Relaxed structures from a DFT study of MoO2I2 (C2/c)

They can include metastable forms and reference structures, such as a clean host or a free molecule. Learned potentials proposed many of the starting structures, and made any amorphous part.

A crystal (MoO2I2), relaxed in rev-vdW-DF2:
{"group": "C2/c", "cell": {"a": 17.488, "b": 3.903, "c": 7.484, "beta": 102.34}, "sites": [["I", "8f", 0.1588, 0.0039, 0.8293], ["Mo", "4e", 0, 0.0668, 0.75], ["O", "4a", 0, 0, 0], ["O", "4e", 0, 0.4827, 0.25]]}
